Relaxed structures from a DFT study of Cl substituting for Ni at the Σ11 (113)[1-10] symmetric tilt grain boundary in fluorite NiSi2

They can include metastable forms and reference structures, such as a clean host or a free molecule. Learned potentials proposed many of the starting structures, and made any amorphous part.

A slab (ClNi41Si84), relaxed in r2SCAN with the first 21 atoms held:
126
Lattice="5.7128 -6.3158 0 5.7128 6.3158 0 0 0 35.05" pbc="T T F"
Ni 3.911 -2.376 16.39
Ni 7.72 -2.376 16.39
Ni 5.816 3.94 16.39
Si 3.719 -0.104 16.989
Si 7.528 -0.104 16.989
Si 5.624 6.212 16.989
Si 3.239 -3.394 18.323
Si 7.047 -3.394 18.323
Si 5.179 -1.893 18.329
Si 8.988 -1.893 18.329
Ni 1.791 0.472 18.328
Ni 5.599 0.472 18.328
Ni 9.408 0.472 18.328
Si 5.143 2.922 18.323
Si 7.084 4.423 18.329
Si 3.718 -0.099 19.673
Si 7.527 -0.099 19.673
Si 5.623 6.217 19.673
Ni 3.9 -2.373 20.252
Ni 7.709 -2.373 20.252
Ni 5.804 3.943 20.252
Cl 9.551 0.956 5.309
Si 3.835 3.446 6.445
Si 5.831 -2.605 6.497
Si 7.564 3.713 6.499
Si 3.839 -3.976 6.891
Ni 1.883 -0.345 6.99
Ni 5.799 -0.347 6.989
Si 1.934 1.971 7.09
Si 5.734 1.972 7.093
Si 5.682 -6.206 8.027
Si 3.843 0.144 7.97
Si 7.714 0.109 8.026
Ni 5.655 -3.935 8.493
Si 9.552 -1.435 8.479
Ni 7.734 2.379 8.491
Ni 3.837 2.476 8.59
Si 1.947 -1.619 8.834
Si 5.731 -1.619 8.834
Si 7.601 -3.408 9.677
Si 3.838 -3.342 9.729
Si 5.789 2.906 9.676
Ni 7.655 -1.111 10.052
Ni 3.841 -1.027 10.076
Ni 5.738 5.205 10.05
Si 5.721 -5.134 10.443
Si 7.661 1.182 10.443
Si 3.833 1.242 10.481
Si 9.554 -0.562 11.242
Si 1.926 -0.538 11.256
Si 5.755 -0.539 11.256
Ni 1.895 1.729 11.731
Ni 5.768 1.729 11.73
Ni 9.545 1.736 11.735
Si 3.846 -2.267 12.048
Si 7.661 -2.283 12.032
Si 5.745 4.034 12.032
Si 3.831 2.285 12.93
Si 5.728 -4.026 12.96
Si 7.648 2.29 12.96
Ni 1.939 -1.724 13.224
Ni 5.753 -1.724 13.224
Ni 9.559 -1.734 13.233
Si 1.922 0.538 13.724
Si 5.748 0.538 13.723
Si 9.548 0.53 13.719
Si 3.842 -1.194 14.482
Si 7.653 -1.198 14.482
Si 5.744 5.119 14.483
Ni 3.829 1.081 14.941
Ni 5.727 -5.24 14.959
Ni 7.642 1.075 14.959
Si 5.787 -2.895 15.273
Si 3.884 3.421 15.276
Si 7.691 3.421 15.273
Si 1.905 1.609 16.226
Si 5.711 1.609 16.226
Si 9.521 1.608 16.232
Si 1.895 1.614 20.426
Si 5.703 1.614 20.426
Si 9.511 1.614 20.426
Si 5.775 -2.888 21.382
Si 3.87 3.427 21.382
Si 7.679 3.427 21.382
Ni 5.723 -5.227 21.699
Ni 3.818 1.089 21.699
Ni 7.627 1.089 21.699
Si 3.832 -1.189 22.165
Si 7.64 -1.188 22.165
Si 5.736 5.128 22.165
Si 1.921 0.548 22.939
Si 5.729 0.547 22.939
Si 9.538 0.548 22.939
Ni 1.93 -1.717 23.414
Ni 5.738 -1.717 23.414
Ni 9.547 -1.717 23.413
Si 5.726 -4.017 23.712
Si 3.822 2.299 23.712
Si 7.63 2.3 23.712
Si 3.834 -2.266 24.617
Si 7.642 -2.266 24.616
Si 5.738 4.05 24.616
Ni 1.917 1.758 24.918
Ni 5.726 1.758 24.918
Ni 9.534 1.758 24.918
Si 1.929 -0.53 25.399
Si 5.738 -0.53 25.398
Si 9.546 -0.53 25.398
Si 5.727 -5.105 26.185
Si 3.823 1.211 26.185
Si 7.632 1.211 26.184
Ni 3.833 -1.063 26.528
Ni 7.642 -1.063 26.527
Ni 5.737 5.252 26.527
Si 3.831 -3.354 27.044
Si 7.64 -3.354 27.044
Si 5.735 2.962 27.044
Si 1.924 -1.545 27.978
Si 5.733 -1.545 27.979
Si 9.541 -1.545 27.979
Ni 5.735 -3.908 28.075
Ni 3.83 2.408 28.075
Ni 7.639 2.408 28.075
Si 5.738 -6.204 28.562
Si 3.834 0.112 28.563
Si 7.642 0.112 28.562

A slab (ClNi41Si84), relaxed in r2SCAN with the first 21 atoms held:
126
Lattice="5.7128 -6.3158 0 5.7128 6.3158 0 0 0 35.05" pbc="T T F"
Ni 3.911 -2.376 16.39
Ni 7.72 -2.376 16.39
Ni 5.816 3.94 16.39
Si 3.719 -0.104 16.989
Si 7.528 -0.104 16.989
Si 5.624 6.212 16.989
Si 3.239 -3.394 18.323
Si 7.047 -3.394 18.323
Si 5.179 -1.893 18.329
Si 8.988 -1.893 18.329
Ni 1.791 0.472 18.328
Ni 5.599 0.472 18.328
Ni 9.408 0.472 18.328
Si 5.143 2.922 18.323
Si 7.084 4.423 18.329
Si 3.718 -0.099 19.673
Si 7.527 -0.099 19.673
Si 5.623 6.217 19.673
Ni 3.9 -2.373 20.252
Ni 7.709 -2.373 20.252
Ni 5.804 3.943 20.252
Si 5.75 -2.816 6.496
Si 3.846 3.499 6.496
Si 7.654 3.499 6.496
Ni 1.942 -0.484 6.908
Ni 5.751 -0.484 6.909
Ni 9.559 -0.484 6.909
Si 1.937 1.874 7.083
Si 5.745 1.874 7.083
Si 9.554 1.874 7.083
Si 5.751 -6.231 7.939
Si 3.847 0.085 7.939
Si 7.656 0.085 7.939
Ni 5.746 -3.959 8.575
Ni 3.842 2.357 8.576
Ni 7.651 2.357 8.576
Si 1.94 -1.661 8.81
Si 5.749 -1.661 8.81
Si 9.557 -1.661 8.811
Si 3.842 -3.407 9.695
Si 7.651 -3.407 9.695
Si 5.747 2.909 9.695
Ni 3.846 -1.091 10.037
Ni 7.654 -1.091 10.038
Ni 5.75 5.224 10.037
Si 5.742 -5.144 10.489
Si 3.838 1.172 10.489
Si 7.647 1.172 10.489
Si 1.941 -0.552 11.232
Si 5.749 -0.552 11.232
Si 9.558 -0.552 11.232
Ni 1.931 1.723 11.746
Ni 5.74 1.723 11.746
Ni 9.549 1.723 11.746
Si 3.85 -2.287 12.031
Si 7.659 -2.287 12.031
Si 5.755 4.029 12.031
Si 5.74 -4.032 12.957
Si 3.836 2.284 12.957
Si 7.645 2.284 12.957
Ni 1.946 -1.725 13.213
Ni 5.754 -1.725 13.213
Ni 9.563 -1.726 13.213
Si 1.932 0.533 13.733
Si 5.741 0.533 13.733
Si 9.55 0.532 13.733
Si 3.847 -1.197 14.479
Si 7.655 -1.197 14.479
Si 5.751 5.118 14.479
Ni 5.734 -5.24 14.96
Ni 3.83 1.077 14.959
Ni 7.639 1.075 14.96
Si 5.787 -2.893 15.27
Si 3.883 3.423 15.271
Si 7.692 3.423 15.27
Si 1.905 1.607 16.232
Si 5.714 1.607 16.232
Si 9.522 1.607 16.232
Si 1.893 1.613 20.424
Si 5.709 1.613 20.423
Si 9.511 1.614 20.429
Si 5.772 -2.888 21.386
Si 3.871 3.431 21.389
Si 7.682 3.426 21.385
Ni 5.723 -5.23 21.703
Ni 3.822 1.09 21.681
Ni 7.627 1.086 21.707
Si 3.834 -1.188 22.163
Si 7.638 -1.194 22.175
Si 5.741 5.122 22.175
Si 1.931 0.541 22.923
Si 5.72 0.544 22.93
Si 9.539 0.551 22.941
Ni 1.947 -1.715 23.415
Ni 5.724 -1.711 23.419
Ni 9.548 -1.72 23.431
Si 5.725 -4.008 23.709
Si 3.826 2.283 23.701
Si 7.632 2.306 23.714
Si 7.627 -2.289 24.613
Si 5.757 4.027 24.614
Si 3.835 -2.234 24.672
Ni 1.92 1.745 24.877
Ni 5.725 1.743 24.896
Ni 9.536 1.773 24.932
Si 1.938 -0.533 25.406
Si 5.741 -0.541 25.415
Si 9.548 -0.52 25.393
Si 5.744 -5.149 26.142
Si 7.623 1.153 26.147
Si 3.818 1.275 26.238
Ni 7.662 -1.126 26.539
Ni 5.732 5.209 26.527
Ni 3.835 -0.965 26.605
Si 3.832 -3.363 27.074
Si 7.829 -3.437 27.096
Si 5.536 2.898 27.113
Si 9.556 -1.513 27.902
Ni 5.832 -3.958 27.999
Si 1.876 -1.658 27.998
Si 5.78 -1.656 28.001
Ni 7.539 2.356 27.995
Si 5.763 -6.199 28.556
Si 7.613 0.115 28.558
Si 3.829 -0.7 28.907
Cl 3.824 1.058 29.987

A slab (ClNi41Si84), relaxed in r2SCAN with the first 21 atoms held:
126
Lattice="5.7128 -6.3158 0 5.7128 6.3158 0 0 0 35.05" pbc="T T F"
Ni 3.911 -2.376 16.39
Ni 7.72 -2.376 16.39
Ni 5.816 3.94 16.39
Si 3.719 -0.104 16.989
Si 7.528 -0.104 16.989
Si 5.624 6.212 16.989
Si 3.239 -3.394 18.323
Si 7.047 -3.394 18.323
Si 5.179 -1.893 18.329
Si 8.988 -1.893 18.329
Ni 1.791 0.472 18.328
Ni 5.599 0.472 18.328
Ni 9.408 0.472 18.328
Si 5.143 2.922 18.323
Si 7.084 4.423 18.329
Si 3.718 -0.099 19.673
Si 7.527 -0.099 19.673
Si 5.623 6.217 19.673
Ni 3.9 -2.373 20.252
Ni 7.709 -2.373 20.252
Ni 5.804 3.943 20.252
Si 5.749 -2.813 6.496
Si 3.845 3.502 6.496
Si 7.653 3.502 6.496
Ni 1.941 -0.481 6.909
Ni 5.75 -0.481 6.909
Ni 9.558 -0.481 6.908
Si 1.936 1.876 7.084
Si 5.744 1.877 7.083
Si 9.552 1.876 7.083
Si 5.751 -6.228 7.938
Si 3.847 0.088 7.939
Si 7.655 0.088 7.939
Ni 5.745 -3.956 8.575
Ni 3.841 2.36 8.576
Ni 7.65 2.36 8.575
Si 1.94 -1.659 8.81
Si 5.748 -1.658 8.811
Si 9.557 -1.658 8.81
Si 3.841 -3.404 9.695
Si 7.65 -3.404 9.695
Si 5.746 2.912 9.694
Ni 3.845 -1.088 10.037
Ni 7.654 -1.088 10.037
Ni 5.749 5.228 10.037
Si 5.741 -5.141 10.489
Si 3.837 1.175 10.489
Si 7.646 1.175 10.489
Si 9.558 -0.55 11.232
Si 1.94 -0.55 11.232
Si 5.749 -0.55 11.232
Ni 1.93 1.725 11.746
Ni 5.739 1.725 11.745
Ni 9.548 1.725 11.745
Si 3.85 -2.285 12.03
Si 7.659 -2.284 12.031
Si 5.754 4.031 12.03
Si 5.739 -4.031 12.957
Si 3.835 2.285 12.956
Si 7.644 2.285 12.956
Ni 1.946 -1.724 13.212
Ni 5.754 -1.724 13.212
Ni 9.563 -1.724 13.213
Si 1.932 0.534 13.733
Si 5.74 0.533 13.732
Si 9.549 0.533 13.732
Si 3.846 -1.196 14.479
Si 7.655 -1.197 14.478
Si 5.751 5.119 14.479
Ni 5.733 -5.24 14.961
Ni 3.83 1.077 14.959
Ni 7.638 1.077 14.958
Si 5.787 -2.892 15.27
Si 3.883 3.424 15.27
Si 7.692 3.424 15.269
Si 1.905 1.608 16.233
Si 5.714 1.607 16.232
Si 9.52 1.608 16.233
Si 1.894 1.613 20.422
Si 5.705 1.612 20.421
Si 9.506 1.613 20.435
Si 5.777 -2.883 21.385
Si 3.869 3.429 21.388
Si 7.681 3.426 21.378
Ni 5.728 -5.226 21.696
Ni 3.822 1.087 21.679
Ni 7.608 1.09 21.711
Si 3.845 -1.188 22.16
Si 7.632 -1.187 22.164
Si 5.733 5.128 22.177
Si 1.935 0.55 22.933
Si 9.535 0.556 22.926
Si 5.709 0.548 22.951
Ni 1.95 -1.717 23.4
Ni 5.744 -1.723 23.426
Ni 9.526 -1.703 23.424
Si 5.732 -4.023 23.709
Si 3.827 2.302 23.687
Si 7.607 2.312 23.714
Si 3.836 -2.25 24.647
Si 5.748 4.053 24.598
Si 7.64 -2.264 24.659
Ni 1.952 1.747 24.909
Ni 5.694 1.764 24.94
Ni 9.515 1.754 24.902
Si 1.957 -0.536 25.385
Si 5.76 -0.534 25.397
Si 9.512 -0.521 25.409
Si 5.73 -5.052 26.163
Si 7.614 1.185 26.169
Si 3.818 1.318 26.398
Ni 5.743 5.312 26.454
Ni 3.861 -1.036 26.59
Ni 7.648 -1.12 26.666
Si 3.821 -3.383 26.997
Si 7.699 -3.433 27.007
Si 5.531 3.021 27.127
Si 9.632 -1.493 27.907
Si 1.901 -1.501 27.959
Si 5.7 -1.385 28.04
Ni 7.541 2.494 27.967
Ni 5.762 -3.901 28.071
Si 5.766 -6.216 28.534
Si 3.784 0.145 28.621
Si 7.53 0.29 28.57
Cl 5.726 -2.573 29.94
